Relaxed structures from a DFT study of the etch step (*N)2(*NH)SiBr + HF(g) → (*N)2(*NH)SiF + HBr(g) (HF replacing Br) on β-Si3N4(0001) with 6.0 NH2 and 6.0 NH per nm²

They can include metastable forms, forms that only their symmetry keeps from distorting, and reference structures, such as a clean host or a free molecule. Many lattices were held, and may come from another functional. Learned potentials proposed many of the starting structures, and made any amorphous part.

A slab (1 Br, 1 F, 44 H, 68 N and 45 Si atoms), relaxed in r2SCAN+rVV10 with the first 60 atoms held:
159
Lattice="13.1581 0 0 -6.5791 11.3953 0 0 0 25" pbc="T T F"
H 10.907 0.976 6
H 6.859 1.361 6
H 1.971 1.461 6
H 4.328 4.775 6
H 0.28 5.159 6
H 8.55 5.26 6
H -2.251 8.573 6
H 6.859 8.958 6
H 1.971 9.058 6
H 4.546 1.866 6.36
H -0.657 2.727 6.36
H 9.269 3.005 6.359
H -2.033 5.664 6.36
H 5.922 6.525 6.36
H 2.689 6.803 6.359
H 4.546 9.463 6.36
H -0.657 10.323 6.36
H -3.89 10.602 6.359
N 8.772 0 7.197
Si 10.487 0.212 7.197
Si 7.731 1.379 7.197
Si 1.52 2.207 7.197
N -0.203 2.392 7.197
N 4.609 2.426 7.197
N 8.752 2.779 7.197
N 2.193 3.798 7.197
Si 3.908 4.011 7.197
Si 1.152 5.177 7.197
Si 8.099 6.006 7.197
N -1.97 6.225 7.197
N 6.376 6.191 7.197
N 2.173 6.577 7.197
N -4.386 7.597 7.197
Si -2.672 7.809 7.197
Si 7.731 8.975 7.197
Si 1.52 9.804 7.197
N -0.203 9.989 7.197
N 4.609 10.023 7.197
N -4.406 10.375 7.197
N 4.386 0 8.649
N 10.985 1.02 8.649
N 1.97 1.372 8.649
N 6.783 1.406 8.649
Si 5.059 1.591 8.649
Si -1.152 2.42 8.649
Si 9.251 3.586 8.649
N -2.193 3.799 8.649
N 4.406 4.818 8.649
N 0.203 5.205 8.649
N 8.549 5.171 8.649
Si -1.52 5.389 8.649
Si 5.427 6.218 8.649
Si 2.672 7.384 8.649
N 4.386 7.597 8.649
N -2.173 8.617 8.649
N 1.97 8.969 8.649
N 6.782 9.003 8.649
Si 5.059 9.188 8.649
Si -1.152 10.017 8.649
Si -3.908 11.183 8.649
N 8.772 0.001 10.13
Si 10.493 0.199 10.102
Si 7.739 1.392 10.102
Si 1.507 2.214 10.088
N -0.219 2.391 10.097
N 4.616 2.413 10.095
N 8.761 2.794 10.096
N 2.193 3.802 10.125
Si 3.915 4.001 10.101
Si 1.158 5.193 10.101
Si 8.086 6.006 10.102
N -1.963 6.21 10.094
N 6.36 6.187 10.094
N 2.181 6.592 10.095
N -4.387 7.597 10.126
Si -2.666 7.797 10.102
Si 7.737 8.985 10.102
Si 1.505 9.806 10.102
N -0.22 9.99 10.094
N 4.616 10.01 10.092
N -4.401 10.39 10.094
N 1.966 1.383 11.537
N 10.99 1.001 11.558
N 6.794 1.419 11.555
Si 5.075 1.582 11.552
Si -1.164 2.403 11.56
Si 9.247 3.604 11.559
N 4.41 4.8 11.557
N 0.215 5.216 11.554
N 8.536 5.178 11.557
Si -1.506 5.389 11.559
Si 5.419 6.206 11.558
Si 2.668 7.403 11.555
N 4.386 7.595 11.644
N -2.172 8.6 11.553
N 1.952 8.975 11.554
N 6.793 9.016 11.552
Si 5.075 9.184 11.554
Si -1.166 10.001 11.556
Si -3.914 11.192 11.557
N -2.195 11.393 11.649
N -2.188 3.797 11.656
N 4.554 2.453 12.931
N 8.748 2.727 12.938
N 6.422 6.213 12.94
N -2.008 6.262 12.938
N 2.169 6.53 12.937
N -0.157 10.011 12.933
N 4.555 10.048 12.932
N -4.426 10.34 12.941
Si 10.473 0.224 13.022
Si 7.722 1.363 13.019
Si 1.536 2.241 12.955
N -0.151 2.402 12.951
Si 3.898 4.03 13.021
Si 1.139 5.172 13.019
Si 8.119 6.013 13.021
Si -2.684 7.833 13.025
Si 7.716 8.967 13.022
Si 1.535 9.804 13.019
N 8.767 0 13.181
N 2.191 3.805 13.164
N -4.389 7.606 13.173
H 9.503 2.682 13.624
H -0.478 3.102 13.622
H -2.42 5.631 13.628
H 2.919 6.494 13.628
H 6.091 6.904 13.618
H 4.153 9.413 13.623
H -0.518 10.656 13.636
H 4.309 1.826 13.689
H -3.696 10.333 13.652
F 2.018 1.422 14.268
N 10.912 1.129 14.426
N 6.725 1.307 14.433
N 4.329 4.912 14.435
N 0.146 5.073 14.424
N 8.689 5.187 14.426
N -2.252 8.732 14.425
N 6.703 8.876 14.418
N 2.094 8.976 14.427
H 6.058 9.644 14.548
H 11.894 1.322 14.569
H 6.145 2.112 14.628
H 8.381 4.237 14.578
H 5.302 5.146 14.575
H -0.522 5.811 14.596
H 1.772 8.031 14.582
H -1.282 8.921 14.627
H 10.475 0.813 15.282
H 7.215 1.013 15.269
H 3.888 4.596 15.289
H 0.62 4.784 15.27
H 8.657 5.732 15.278
H -2.795 8.578 15.263
H 7.221 8.714 15.273
H 2.079 9.52 15.279
H 2.009 0.032 15.601
Br -4.374 10.772 16.862

A slab (1 Br, 1 F, 44 H, 68 N and 45 Si atoms), relaxed in r2SCAN+rVV10 with the first 60 atoms held:
159
Lattice="13.1581 0 0 -6.5791 11.3953 0 0 0 25" pbc="T T F"
H 10.907 0.976 6
H 6.859 1.361 6
H 1.971 1.461 6
H 4.328 4.775 6
H 0.28 5.159 6
H 8.55 5.26 6
H -2.251 8.573 6
H 6.859 8.958 6
H 1.971 9.058 6
H 4.546 1.866 6.36
H -0.657 2.727 6.36
H 9.269 3.005 6.359
H -2.033 5.664 6.36
H 5.922 6.525 6.36
H 2.689 6.803 6.359
H 4.546 9.463 6.36
H -0.657 10.323 6.36
H -3.89 10.602 6.359
N 8.772 0 7.197
Si 10.487 0.212 7.197
Si 7.731 1.379 7.197
Si 1.52 2.207 7.197
N -0.203 2.392 7.197
N 4.609 2.426 7.197
N 8.752 2.779 7.197
N 2.193 3.798 7.197
Si 3.908 4.011 7.197
Si 1.152 5.177 7.197
Si 8.099 6.006 7.197
N -1.97 6.225 7.197
N 6.376 6.191 7.197
N 2.173 6.577 7.197
N -4.386 7.597 7.197
Si -2.672 7.809 7.197
Si 7.731 8.975 7.197
Si 1.52 9.804 7.197
N -0.203 9.989 7.197
N 4.609 10.023 7.197
N -4.406 10.375 7.197
N 4.386 0 8.649
N 10.985 1.02 8.649
N 1.97 1.372 8.649
N 6.783 1.406 8.649
Si 5.059 1.591 8.649
Si -1.152 2.42 8.649
Si 9.251 3.586 8.649
N -2.193 3.799 8.649
N 4.406 4.818 8.649
N 0.203 5.205 8.649
N 8.549 5.171 8.649
Si -1.52 5.389 8.649
Si 5.427 6.218 8.649
Si 2.672 7.384 8.649
N 4.386 7.597 8.649
N -2.173 8.617 8.649
N 1.97 8.969 8.649
N 6.782 9.003 8.649
Si 5.059 9.188 8.649
Si -1.152 10.017 8.649
Si -3.908 11.183 8.649
Si 10.49 0.198 10.095
Si 7.737 1.383 10.101
Si 1.509 2.211 10.098
N -0.218 2.389 10.098
N 4.616 2.411 10.097
N 8.76 2.789 10.096
N 2.192 3.799 10.123
Si 3.914 3.999 10.1
Si 1.16 5.194 10.1
Si 8.086 6.011 10.099
N -1.963 6.212 10.092
N 6.36 6.187 10.094
N 2.181 6.594 10.097
N -4.385 7.598 10.122
Si -2.666 7.799 10.102
Si 7.738 8.984 10.102
Si 1.505 9.802 10.107
N -0.22 9.988 10.094
N 4.621 10.012 10.095
N -4.406 10.393 10.094
N 2.194 11.393 10.122
N 10.981 1.01 11.549
Si 9.243 3.608 11.548
N 1.956 1.377 11.566
N 6.797 1.401 11.553
Si 5.08 1.581 11.555
Si -1.172 2.411 11.551
N 4.408 4.802 11.552
N 0.213 5.218 11.55
N 8.541 5.185 11.552
Si -1.506 5.394 11.554
Si 5.415 6.205 11.555
Si 2.663 7.412 11.561
N 4.385 7.595 11.649
N -2.174 8.6 11.553
N 1.955 8.982 11.562
N 6.796 8.992 11.551
Si 5.081 9.177 11.551
Si -1.164 10.001 11.556
Si -3.913 11.186 11.56
N -2.196 11.394 11.649
N -2.194 3.803 11.651
N -0.172 2.426 12.95
N 4.577 2.463 12.931
N 8.718 2.737 12.921
N 6.416 6.197 12.941
N -2.008 6.263 12.935
N 2.164 6.534 12.941
N -0.156 9.997 12.928
N 4.591 10.064 12.923
N -4.432 10.317 12.921
Si 10.462 0.21 12.993
Si 7.716 1.356 13.026
Si 1.519 2.25 12.982
Si 3.902 4.031 13.016
Si 1.139 5.177 13.012
Si 8.113 6.011 13.014
Si -2.684 7.836 13.025
Si 7.71 8.956 13.03
N 2.192 3.81 13.132
Si 1.535 9.797 13.051
N 8.771 0.003 13.162
N 8.772 7.594 13.175
H -0.479 3.146 13.61
H -2.367 5.628 13.645
H 2.912 6.492 13.634
H 6.085 6.888 13.618
H 4.347 1.846 13.704
H 9.213 3.04 13.749
H 4.342 9.453 13.697
H -3.777 10.395 13.695
H -0.545 10.579 13.667
H 11.995 1.226 14.445
N 4.305 4.917 14.436
N 0.147 5.058 14.421
N 8.638 5.169 14.446
N -2.238 8.712 14.439
N 6.73 8.836 14.44
N 11.03 0.902 14.509
N 6.767 1.311 14.458
N 1.963 9.032 14.507
H 5.272 5.16 14.595
H -0.471 5.831 14.626
H 1.822 8.044 14.638
H -1.259 8.85 14.647
H 6.162 2.075 14.714
H 8.074 4.375 14.723
H 6.102 9.572 14.734
H 10.471 1.653 14.898
Br 2.018 1.305 14.999
H 8.741 5.793 15.238
H 7.219 8.47 15.246
H 2.632 9.433 15.152
H 7.174 0.851 15.261
H 3.849 4.6 15.282
H 0.641 4.752 15.251
H -2.77 8.504 15.273
H 4.393 11.138 15.436
F 4.34 10.268 15.967

A slab (1 Br, 1 F, 44 H, 68 N and 45 Si atoms), relaxed in r2SCAN+rVV10 with the first 60 atoms held:
159
Lattice="13.1581 0 0 -6.5791 11.3953 0 0 0 25" pbc="T T F"
H 10.907 0.976 6
H 6.859 1.361 6
H 1.971 1.461 6
H 4.328 4.775 6
H 0.28 5.159 6
H 8.55 5.26 6
H -2.251 8.573 6
H 6.859 8.958 6
H 1.971 9.058 6
H 4.546 1.866 6.36
H -0.657 2.727 6.36
H 9.269 3.005 6.359
H -2.033 5.664 6.36
H 5.922 6.525 6.36
H 2.689 6.803 6.359
H 4.546 9.463 6.36
H -0.657 10.323 6.36
H -3.89 10.602 6.359
N 8.772 0 7.197
Si 10.487 0.212 7.197
Si 7.731 1.379 7.197
Si 1.52 2.207 7.197
N -0.203 2.392 7.197
N 4.609 2.426 7.197
N 8.752 2.779 7.197
N 2.193 3.798 7.197
Si 3.908 4.011 7.197
Si 1.152 5.177 7.197
Si 8.099 6.006 7.197
N -1.97 6.225 7.197
N 6.376 6.191 7.197
N 2.173 6.577 7.197
N -4.386 7.597 7.197
Si -2.672 7.809 7.197
Si 7.731 8.975 7.197
Si 1.52 9.804 7.197
N -0.203 9.989 7.197
N 4.609 10.023 7.197
N -4.406 10.375 7.197
N 4.386 0 8.649
N 10.985 1.02 8.649
N 1.97 1.372 8.649
N 6.783 1.406 8.649
Si 5.059 1.591 8.649
Si -1.152 2.42 8.649
Si 9.251 3.586 8.649
N -2.193 3.799 8.649
N 4.406 4.818 8.649
N 0.203 5.205 8.649
N 8.549 5.171 8.649
Si -1.52 5.389 8.649
Si 5.427 6.218 8.649
Si 2.672 7.384 8.649
N 4.386 7.597 8.649
N -2.173 8.617 8.649
N 1.97 8.969 8.649
N 6.782 9.003 8.649
Si 5.059 9.188 8.649
Si -1.152 10.017 8.649
Si -3.908 11.183 8.649
N 8.773 -0.001 10.13
Si 10.493 0.198 10.101
Si 7.74 1.389 10.101
Si 1.507 2.212 10.093
N -0.218 2.387 10.098
N 4.613 2.413 10.095
N 8.76 2.792 10.094
N 2.191 3.8 10.128
Si 3.913 4.001 10.102
Si 1.157 5.193 10.103
Si 8.085 6.007 10.102
N -1.963 6.211 10.093
N 6.36 6.189 10.093
N 2.18 6.592 10.095
N -4.385 7.598 10.129
Si -2.665 7.797 10.102
Si 7.736 8.985 10.102
Si 1.505 9.804 10.102
N -0.219 9.99 10.094
N 4.618 10.01 10.093
N -4.403 10.393 10.093
N 4.387 0.001 11.647
N 10.989 1 11.557
N 1.961 1.377 11.56
N 6.796 1.416 11.554
Si 5.078 1.586 11.552
Si -1.174 2.406 11.553
Si 9.243 3.604 11.556
N -2.194 3.798 11.647
N 4.408 4.804 11.552
N 0.213 5.221 11.556
N 8.531 5.176 11.555
Si -1.508 5.389 11.557
Si 5.417 6.208 11.556
Si 2.668 7.403 11.556
N 4.386 7.597 11.644
N -2.169 8.6 11.554
N 1.951 8.975 11.555
N 6.793 9.011 11.552
Si 5.076 9.183 11.555
Si -1.163 10.002 11.556
Si -3.907 11.186 11.556
N -0.164 2.422 12.943
N 4.567 2.465 12.926
N 8.752 2.725 12.935
N 6.42 6.212 12.937
N -2.02 6.254 12.935
N 2.172 6.532 12.938
N -0.157 10.014 12.936
N 4.562 10.05 12.934
N -4.411 10.316 12.922
Si 10.475 0.224 13.023
Si 7.724 1.363 13.018
Si 1.517 2.266 12.956
Si 3.908 4.039 13.025
Si 1.133 5.182 13.025
Si 8.115 6.007 13.021
Si -2.686 7.828 13.022
Si 7.717 8.96 13.02
Si 1.537 9.803 13.022
N 8.769 -0.001 13.182
N 2.196 3.813 13.152
N 8.768 7.597 13.179
H 9.508 2.681 13.62
H -0.496 3.101 13.632
H -2.439 5.623 13.62
H 2.925 6.489 13.627
H 6.076 6.883 13.627
H 4.167 9.415 13.628
H -0.515 10.668 13.632
H 4.364 1.849 13.706
H -3.709 10.329 13.659
N 10.911 1.128 14.427
N 6.73 1.311 14.434
N 4.319 4.918 14.435
N 0.149 5.077 14.431
N 8.682 5.176 14.423
N -2.242 8.724 14.428
N 6.717 8.889 14.426
N 2.095 8.977 14.429
H 11.892 1.305 14.596
H 6.17 2.127 14.642
H 8.373 4.223 14.563
H 5.286 5.144 14.616
H -0.54 5.803 14.574
H 1.782 8.029 14.584
H -1.26 8.902 14.582
H 6.088 9.667 14.571
Br 2.01 1.258 14.995
H 10.448 0.826 15.275
H 7.222 1.003 15.263
H 3.796 4.702 15.275
H 0.658 4.867 15.282
H 8.635 5.71 15.281
H -2.702 8.429 15.279
H 7.23 8.685 15.274
H 2.069 9.52 15.282
H 2.142 3.151 16.051
F 2.212 3.979 16.511
